Relaxed structures from a DFT study of CH3C(CH2)C(CH2)(CH3)O adsorbed on Ru(0001)

They can include metastable forms and reference structures, such as a clean host or a free molecule. Learned potentials proposed many of the starting structures, and made any amorphous part.

A slab (C6H10ORu64), relaxed in rev-vdW-DF2 with the first 32 atoms held:
81
Lattice="10.8425 0 0 -5.4212 9.3898 0 0 0 25" pbc="T T F"
Ru 0 1.565 6
Ru 2.711 1.565 6
Ru 5.421 1.565 6
Ru 8.132 1.565 6
Ru -1.355 3.912 6
Ru 1.355 3.912 6
Ru 4.066 3.912 6
Ru 6.777 3.912 6
Ru -2.711 6.26 6
Ru 0 6.26 6
Ru 2.711 6.26 6
Ru 5.421 6.26 6
Ru -4.066 8.607 6
Ru -1.355 8.607 6
Ru 1.355 8.607 6
Ru 4.066 8.607 6
Ru 1.355 0.783 8.138
Ru 4.066 0.783 8.138
Ru 6.777 0.783 8.138
Ru 9.487 0.783 8.138
Ru 0 3.13 8.138
Ru 2.711 3.13 8.138
Ru 5.421 3.13 8.138
Ru 8.132 3.13 8.138
Ru -1.355 5.477 8.138
Ru 1.355 5.477 8.138
Ru 4.066 5.477 8.138
Ru 6.777 5.477 8.138
Ru -2.711 7.825 8.138
Ru 0 7.825 8.138
Ru 2.711 7.825 8.138
Ru 5.421 7.825 8.138
Ru 5.438 6.257 10.231
Ru 0.001 1.561 10.274
Ru 2.715 1.555 10.273
Ru 5.432 1.561 10.278
Ru 8.137 1.558 10.267
Ru -1.348 3.907 10.263
Ru 1.359 3.904 10.251
Ru 4.065 3.909 10.263
Ru 6.778 3.917 10.276
Ru 0.011 6.244 10.269
Ru -2.706 6.251 10.28
Ru 2.718 6.251 10.275
Ru -4.055 8.609 10.268
Ru -1.352 8.604 10.281
Ru 1.36 8.605 10.26
Ru 4.072 8.605 10.27
Ru 1.358 0.778 12.326
Ru 4.062 0.789 12.332
Ru 6.77 0.803 12.325
Ru 9.5 0.811 12.327
Ru -0.008 3.119 12.326
Ru 2.702 3.101 12.318
Ru 5.427 3.097 12.326
Ru 8.131 3.129 12.332
Ru -1.38 5.466 12.326
Ru -2.688 7.833 12.328
Ru -0.031 7.827 12.324
Ru 5.438 7.845 12.338
Ru 4.061 5.448 12.403
Ru 1.344 5.476 12.372
Ru 6.791 5.466 12.352
Ru 2.705 7.831 12.354
C 5.141 6.286 14.132
H 5.155 7.405 14.325
O 2.764 7.754 14.308
C 3.916 5.617 14.547
C 1.388 5.783 14.487
H 6.087 5.814 14.489
H 0.539 6.417 14.805
H 4.935 3.742 14.943
C 2.687 6.482 14.93
H 1.262 4.801 14.974
H 3.182 3.684 15.241
C 4.075 4.325 15.319
H 4.255 4.527 16.391
C 2.672 6.768 16.445
H 1.863 7.48 16.657
H 3.626 7.22 16.759
H 2.498 5.854 17.028

A slab (C6H10ORu64), relaxed in rev-vdW-DF2 with the first 32 atoms held:
81
Lattice="10.8425 0 0 -5.4212 9.3898 0 0 0 25" pbc="T T F"
Ru 0 1.565 6
Ru 2.711 1.565 6
Ru 5.421 1.565 6
Ru 8.132 1.565 6
Ru -1.355 3.912 6
Ru 1.355 3.912 6
Ru 4.066 3.912 6
Ru 6.777 3.912 6
Ru -2.711 6.26 6
Ru 0 6.26 6
Ru 2.711 6.26 6
Ru 5.421 6.26 6
Ru -4.066 8.607 6
Ru -1.355 8.607 6
Ru 1.355 8.607 6
Ru 4.066 8.607 6
Ru 1.355 0.783 8.138
Ru 4.066 0.783 8.138
Ru 6.777 0.783 8.138
Ru 9.487 0.783 8.138
Ru 0 3.13 8.138
Ru 2.711 3.13 8.138
Ru 5.421 3.13 8.138
Ru 8.132 3.13 8.138
Ru -1.355 5.477 8.138
Ru 1.355 5.477 8.138
Ru 4.066 5.477 8.138
Ru 6.777 5.477 8.138
Ru -2.711 7.825 8.138
Ru 0 7.825 8.138
Ru 2.711 7.825 8.138
Ru 5.421 7.825 8.138
Ru -1.348 3.901 10.249
Ru -4.068 8.608 10.248
Ru 0.011 1.566 10.275
Ru 2.721 1.56 10.267
Ru 5.429 1.561 10.273
Ru 8.134 1.562 10.284
Ru 1.358 3.914 10.271
Ru 4.075 3.909 10.268
Ru 6.78 3.908 10.271
Ru -2.708 6.258 10.255
Ru 0.009 6.263 10.26
Ru 2.717 6.252 10.279
Ru 5.424 6.257 10.273
Ru -1.343 8.592 10.268
Ru 1.364 8.606 10.266
Ru 4.071 8.599 10.281
Ru 1.34 0.794 12.317
Ru 4.073 0.805 12.321
Ru 6.792 0.797 12.328
Ru 9.498 0.771 12.328
Ru 0.024 3.096 12.324
Ru 2.722 3.13 12.329
Ru 5.401 3.12 12.335
Ru 8.128 3.101 12.34
Ru 1.384 5.463 12.322
Ru 4.07 5.47 12.335
Ru 6.766 5.466 12.345
Ru -2.715 7.84 12.339
Ru 2.738 7.827 12.329
Ru 5.405 7.832 12.326
Ru -1.377 5.455 12.397
Ru -0.01 7.802 12.383
C -2.536 4.946 14.204
O -0.11 7.729 14.34
H 7.342 5.475 14.422
H 8.248 3.885 14.534
C -1.294 5.632 14.535
C -2.516 7.892 14.453
H -0.196 3.765 14.765
H -2.401 8.944 14.771
C -1.272 7.132 14.929
H -3.435 7.516 14.934
H 0.782 5.236 15.057
C -0.219 4.789 15.186
H -0.401 4.681 16.272
C -1.117 7.299 16.452
H -1.171 8.368 16.703
H -0.146 6.916 16.793
H -1.921 6.77 16.985

A slab (C6H10ORu64), relaxed in rev-vdW-DF2 with the first 32 atoms held:
81
Lattice="10.8425 0 0 -5.4212 9.3898 0 0 0 25" pbc="T T F"
Ru 0 1.565 6
Ru 2.711 1.565 6
Ru 5.421 1.565 6
Ru 8.132 1.565 6
Ru -1.355 3.912 6
Ru 1.355 3.912 6
Ru 4.066 3.912 6
Ru 6.777 3.912 6
Ru -2.711 6.26 6
Ru 0 6.26 6
Ru 2.711 6.26 6
Ru 5.421 6.26 6
Ru -4.066 8.607 6
Ru -1.355 8.607 6
Ru 1.355 8.607 6
Ru 4.066 8.607 6
Ru 1.355 0.783 8.138
Ru 4.066 0.783 8.138
Ru 6.777 0.783 8.138
Ru 9.487 0.783 8.138
Ru 0 3.13 8.138
Ru 2.711 3.13 8.138
Ru 5.421 3.13 8.138
Ru 8.132 3.13 8.138
Ru -1.355 5.477 8.138
Ru 1.355 5.477 8.138
Ru 4.066 5.477 8.138
Ru 6.777 5.477 8.138
Ru -2.711 7.825 8.138
Ru 0 7.825 8.138
Ru 2.711 7.825 8.138
Ru 5.421 7.825 8.138
Ru 4.082 8.605 10.231
Ru 0.011 1.567 10.269
Ru 2.713 1.562 10.281
Ru 5.426 1.563 10.259
Ru 8.138 1.563 10.269
Ru -1.355 3.909 10.274
Ru 1.359 3.902 10.274
Ru 4.076 3.909 10.278
Ru 6.781 3.905 10.267
Ru -2.704 6.254 10.263
Ru 0.004 6.252 10.25
Ru 2.71 6.257 10.263
Ru 5.423 6.265 10.276
Ru -4.062 8.598 10.28
Ru -1.345 8.592 10.269
Ru 1.362 8.598 10.274
Ru 1.377 0.79 12.328
Ru 4.035 0.784 12.324
Ru 9.503 0.802 12.338
Ru 0.002 3.126 12.326
Ru 2.706 3.136 12.332
Ru 5.414 3.151 12.325
Ru 8.145 3.159 12.327
Ru 1.347 5.449 12.318
Ru 4.072 5.445 12.326
Ru -1.363 5.466 12.326
Ru 6.776 5.476 12.332
Ru -2.736 7.813 12.326
Ru 6.77 0.789 12.353
Ru -0.012 7.824 12.371
Ru 2.704 7.796 12.405
Ru 5.435 7.814 12.352
C 3.779 8.635 14.137
H 9.215 0.364 14.328
O 6.823 0.714 14.308
C 2.552 7.967 14.549
C 0.024 8.135 14.485
H 4.724 8.162 14.494
H -0.825 8.771 14.799
H 3.572 6.094 14.947
C 1.322 8.832 14.931
H -0.106 7.154 14.972
H 1.818 6.031 15.234
C 2.709 6.673 15.319
H 2.882 6.873 16.392
C 1.304 9.117 16.446
H 5.91 0.433 16.658
H 7.675 0.187 16.76
H 1.137 8.202 17.028

A slab (C6H10ORu64), relaxed in rev-vdW-DF2 with the first 32 atoms held:
81
Lattice="10.8425 0 0 -5.4212 9.3898 0 0 0 25" pbc="T T F"
Ru 0 1.565 6
Ru 2.711 1.565 6
Ru 5.421 1.565 6
Ru 8.132 1.565 6
Ru -1.355 3.912 6
Ru 1.355 3.912 6
Ru 4.066 3.912 6
Ru 6.777 3.912 6
Ru -2.711 6.26 6
Ru 0 6.26 6
Ru 2.711 6.26 6
Ru 5.421 6.26 6
Ru -4.066 8.607 6
Ru -1.355 8.607 6
Ru 1.355 8.607 6
Ru 4.066 8.607 6
Ru 1.355 0.783 8.138
Ru 4.066 0.783 8.138
Ru 6.777 0.783 8.138
Ru 9.487 0.783 8.138
Ru 0 3.13 8.138
Ru 2.711 3.13 8.138
Ru 5.421 3.13 8.138
Ru 8.132 3.13 8.138
Ru -1.355 5.477 8.138
Ru 1.355 5.477 8.138
Ru 4.066 5.477 8.138
Ru 6.777 5.477 8.138
Ru -2.711 7.825 8.138
Ru 0 7.825 8.138
Ru 2.711 7.825 8.138
Ru 5.421 7.825 8.138
Ru -1.349 3.917 10.241
Ru -2.717 6.26 10.247
Ru 0.011 1.551 10.254
Ru 2.72 1.561 10.276
Ru 5.429 1.565 10.268
Ru 8.132 1.57 10.275
Ru 1.37 3.906 10.253
Ru 4.071 3.91 10.277
Ru 6.787 3.895 10.284
Ru 2.707 6.248 10.267
Ru 0.022 6.256 10.266
Ru 5.421 6.252 10.278
Ru -4.06 8.611 10.272
Ru -1.346 8.608 10.271
Ru 1.366 8.606 10.271
Ru 4.064 8.598 10.286
Ru 9.486 0.737 12.314
Ru 1.362 0.752 12.321
Ru 4.075 0.778 12.337
Ru 6.764 0.777 12.34
Ru -0.044 3.107 12.299
Ru 2.733 3.118 12.343
Ru 5.425 3.123 12.333
Ru -1.393 5.533 12.306
Ru 4.089 5.487 12.327
Ru 6.746 5.487 12.324
Ru -2.727 7.848 12.316
Ru 2.724 7.82 12.329
Ru 5.426 7.819 12.33
Ru 0.002 7.865 12.317
Ru 8.187 3.142 12.382
Ru 1.312 5.478 12.481
O -0.978 3.099 14.101
H 2.822 3.621 14.435
C -1.555 5.42 14.421
C 0.87 4.645 14.579
C 1.336 5.989 14.627
H -2.583 5.144 14.721
H 1.426 2.549 14.886
C -0.616 4.304 14.853
H -1.327 6.379 14.913
H 0.643 6.803 14.858
C 1.847 3.558 14.993
H 2.358 6.173 14.974
H 2.163 3.688 16.045
C -0.816 3.952 16.335
H -1.871 3.694 16.501
H -0.201 3.09 16.629
H -0.557 4.812 16.971

A slab (C6H10ORu64), relaxed in rev-vdW-DF2 with the first 32 atoms held:
81
Lattice="10.8425 0 0 -5.4212 9.3898 0 0 0 25" pbc="T T F"
Ru 0 1.565 6
Ru 2.711 1.565 6
Ru 5.421 1.565 6
Ru 8.132 1.565 6
Ru -1.355 3.912 6
Ru 1.355 3.912 6
Ru 4.066 3.912 6
Ru 6.777 3.912 6
Ru -2.711 6.26 6
Ru 0 6.26 6
Ru 2.711 6.26 6
Ru 5.421 6.26 6
Ru -4.066 8.607 6
Ru -1.355 8.607 6
Ru 1.355 8.607 6
Ru 4.066 8.607 6
Ru 1.355 0.783 8.138
Ru 4.066 0.783 8.138
Ru 6.777 0.783 8.138
Ru 9.487 0.783 8.138
Ru 0 3.13 8.138
Ru 2.711 3.13 8.138
Ru 5.421 3.13 8.138
Ru 8.132 3.13 8.138
Ru -1.355 5.477 8.138
Ru 1.355 5.477 8.138
Ru 4.066 5.477 8.138
Ru 6.777 5.477 8.138
Ru -2.711 7.825 8.138
Ru 0 7.825 8.138
Ru 2.711 7.825 8.138
Ru 5.421 7.825 8.138
Ru 0.008 1.566 10.289
Ru 2.716 1.573 10.278
Ru 5.431 1.562 10.273
Ru 8.129 1.568 10.272
Ru -1.349 3.913 10.277
Ru 1.36 3.904 10.272
Ru 4.074 3.912 10.267
Ru 6.782 3.907 10.264
Ru -2.702 6.254 10.261
Ru 0.01 6.259 10.258
Ru 2.71 6.271 10.257
Ru 5.419 6.265 10.262
Ru -4.06 8.603 10.278
Ru -1.353 8.604 10.266
Ru 1.369 8.603 10.258
Ru 4.068 8.602 10.252
Ru 1.358 0.792 12.331
Ru 4.038 0.815 12.334
Ru 6.81 0.766 12.35
Ru 9.518 0.791 12.316
Ru 0.012 3.137 12.329
Ru 2.712 3.14 12.328
Ru 5.434 3.14 12.32
Ru 8.13 3.156 12.329
Ru -1.362 5.454 12.326
Ru 1.384 5.483 12.345
Ru 4.093 5.469 12.314
Ru 6.766 5.473 12.324
Ru -2.763 7.819 12.323
Ru 5.437 7.818 12.325
Ru -0.108 7.845 12.423
Ru 2.698 7.825 12.476
O 2.265 9.135 14.053
C 2.102 6.79 14.281
H 1.389 5.92 14.396
C -0.881 7.212 14.398
H 3.949 0.497 14.523
C 0.051 8.303 14.535
H -0.613 6.189 14.699
H -1.925 7.454 14.66
H 3.017 6.488 14.813
C 1.529 8.099 14.845
H 5.6 1.057 14.973
C 4.897 0.218 15.053
H 4.588 0.118 16.111
C 1.89 8.325 16.308
H 2.974 8.208 16.444
H 1.608 9.336 16.632
H 1.372 7.588 16.941
